Relaxed surfaces of FeNb3Se8 (P-3m1)

Miller indices refer to the conventional cell with roughly a = 7.0 Å, c = 6.2 Å. A slab's termination, or an adsorbate's site, needn't be the most stable one. Unless it was free, the lattice is the bulk crystal's, which may come from another functional.

A (0001) slab (4 Fe, 12 Nb and 32 Se atoms), relaxed in r2SCAN+rVV10 with the first 16 atoms held:
48
Lattice="7.0305 0 0 0 12.2433 0 0 0 24.23" pbc="T T F"
Se 1.732 1.019 10.602
Se 5.299 1.019 10.602
Se 3.515 4.106 10.606
Se 1.784 7.141 10.602
Se 5.247 7.141 10.602
Se 0 10.227 10.606
Se 0 4.094 10.667
Se 3.515 10.216 10.667
Se 0 2.045 13.624
Se 3.515 2.056 13.563
Se 1.784 5.131 13.628
Se 5.247 5.131 13.628
Se 0 8.178 13.563
Se 3.515 8.167 13.624
Se 1.732 11.253 13.628
Se 5.299 11.253 13.628
Se 0 2.04 7.445
Se 3.515 2.047 7.394
Se 0 8.169 7.394
Se 3.515 8.162 7.445
Se 1.785 5.121 7.453
Se 5.246 5.121 7.453
Se 1.73 11.243 7.453
Se 5.3 11.243 7.453
Fe 0 0.013 9.026
Nb 3.515 0.009 9.031
Nb 1.757 3.07 9.033
Nb 5.274 3.07 9.033
Nb 0 6.13 9.031
Fe 3.515 6.135 9.026
Nb 1.759 9.192 9.033
Nb 5.272 9.192 9.033
Fe 0 0.016 15.204
Nb 3.515 0.02 15.199
Nb 1.759 3.08 15.197
Nb 5.272 3.08 15.197
Nb 0 6.142 15.199
Fe 3.515 6.137 15.204
Nb 1.757 9.202 15.197
Nb 5.274 9.202 15.197
Se 1.73 1.029 16.777
Se 5.3 1.029 16.777
Se 0 4.104 16.836
Se 3.515 4.11 16.785
Se 1.785 7.151 16.777
Se 5.246 7.151 16.777
Se 0 10.232 16.785
Se 3.515 10.225 16.836
